Relaxed point defects in Bi2GeS4 (R-3m)

Each is one defect in a periodic cell, named by the atoms that it adds and removes. Nearby atoms may have rearranged, and its site needn't be the most stable one. Unless it was free, the lattice is the bulk crystal's, which may come from another functional.

One interstitial Mg atom (Bi14Ge7MgS28, charge +2), loosely relaxed in r2SCAN+rVV10:
50
Lattice="-9.8986 3.429 0 -1.9797 10.287 0 0 -4.572 -12.516" pbc="T T T"
Ge -9.951 5.601 -12.503
Ge -7.971 2.216 -12.448
Ge -3.96 2.309 -12.415
S -3.966 0.094 -11.05
S -7.975 6.818 -11.056
S -7.954 0.015 -10.996
S -9.905 3.438 -11.015
S -5.914 3.409 -10.993
S -3.911 6.801 -11.049
S -2.01 3.4 -10.948
Bi -5.958 8.012 -9.502
Bi -9.882 1.091 -9.083
Bi -5.936 1.198 -9.108
Bi -2.039 1.152 -9.078
Bi -7.986 4.567 -9.096
Bi -3.931 4.58 -9.102
Bi -9.911 7.95 -9.087
S -2.088 -1.223 -7.689
S -5.956 5.852 -7.728
S -7.812 9.087 -7.712
S -7.926 2.301 -7.62
S -3.973 2.298 -7.6
S -9.911 5.713 -7.6
S -1.953 5.709 -7.601
Mg -5.953 7.998 -6.264
S -9.921 3.407 -4.927
S -5.953 3.4 -4.912
S -2.007 3.41 -4.903
S -9.948 10.283 -4.917
S -3.974 -0.139 -4.804
S -7.829 6.92 -4.831
S -4.095 6.895 -4.812
Bi -5.995 1.11 -3.408
Bi -1.952 1.128 -3.43
Bi -7.893 4.534 -3.433
Bi -3.987 4.494 -3.409
Bi -9.946 8.033 -3.43
Bi -1.992 8.034 -3.438
Bi -5.956 7.968 -3.022
S -7.923 2.299 -1.568
S -3.997 2.283 -1.52
S -5.984 5.62 -1.468
S -9.927 5.701 -1.496
S -1.961 5.666 -1.519
S -7.999 9.172 -1.467
S -3.936 9.197 -1.464
Ge -5.995 3.368 -0.066
Ge -1.961 3.464 -0.091
Ge -9.895 3.491 -0.017
Ge -5.934 10.277 -0.008

One interstitial Mg atom (Bi14Ge7MgS28), loosely relaxed in r2SCAN+rVV10:
50
Lattice="-9.8986 3.429 0 -1.9797 10.287 0 0 -4.572 -12.516" pbc="T T T"
Ge -3.856 2.108 -12.473
Ge -2.186 5.716 -12.486
Ge -9.764 5.894 -12.436
Mg -3.944 -2.287 -11.457
S -7.949 0.026 -11.151
S -5.959 3.397 -11.113
S -1.968 3.442 -11.124
S -9.85 3.455 -11.138
S -3.911 0.146 -10.933
S -3.851 6.726 -10.932
S -8.043 6.828 -10.892
Bi -5.948 1.109 -9.097
Bi -9.905 1.166 -9.091
Bi -1.945 1.174 -9.127
Bi -3.981 4.544 -9.111
Bi -7.898 4.552 -9.071
Bi -9.926 8.045 -9.122
Bi -5.914 8.004 -7.88
S -3.919 2.182 -7.637
S -7.903 2.258 -7.632
S -2.085 5.746 -7.64
S -9.844 5.818 -7.647
S -1.626 -0.915 -7.524
S -5.933 5.328 -7.487
S -8.247 9.326 -7.514
S -7.964 6.842 -5.026
S -3.899 6.852 -4.969
S -3.966 0 -4.949
S -9.884 3.4 -4.909
S -5.951 3.364 -4.883
S -2.02 3.424 -4.922
S -9.959 10.335 -4.898
Bi -5.942 7.997 -3.626
Bi -7.923 4.56 -3.512
Bi -9.914 7.996 -3.543
Bi -1.989 8 -3.497
Bi -2.024 1.141 -3.387
Bi -3.947 4.549 -3.395
Bi -5.922 1.165 -3.343
S -3.943 2.292 -1.625
S -7.862 2.354 -1.553
S -9.927 5.814 -1.559
S -7.834 9.072 -1.563
S -4.089 9.157 -1.551
S -1.965 5.645 -1.536
S -6.01 5.662 -1.539
Ge -6.296 3.653 -0.176
Ge -1.608 3.655 -0.165
Ge -5.957 9.858 -0.174
Ge -7.914 6.865 -0.052
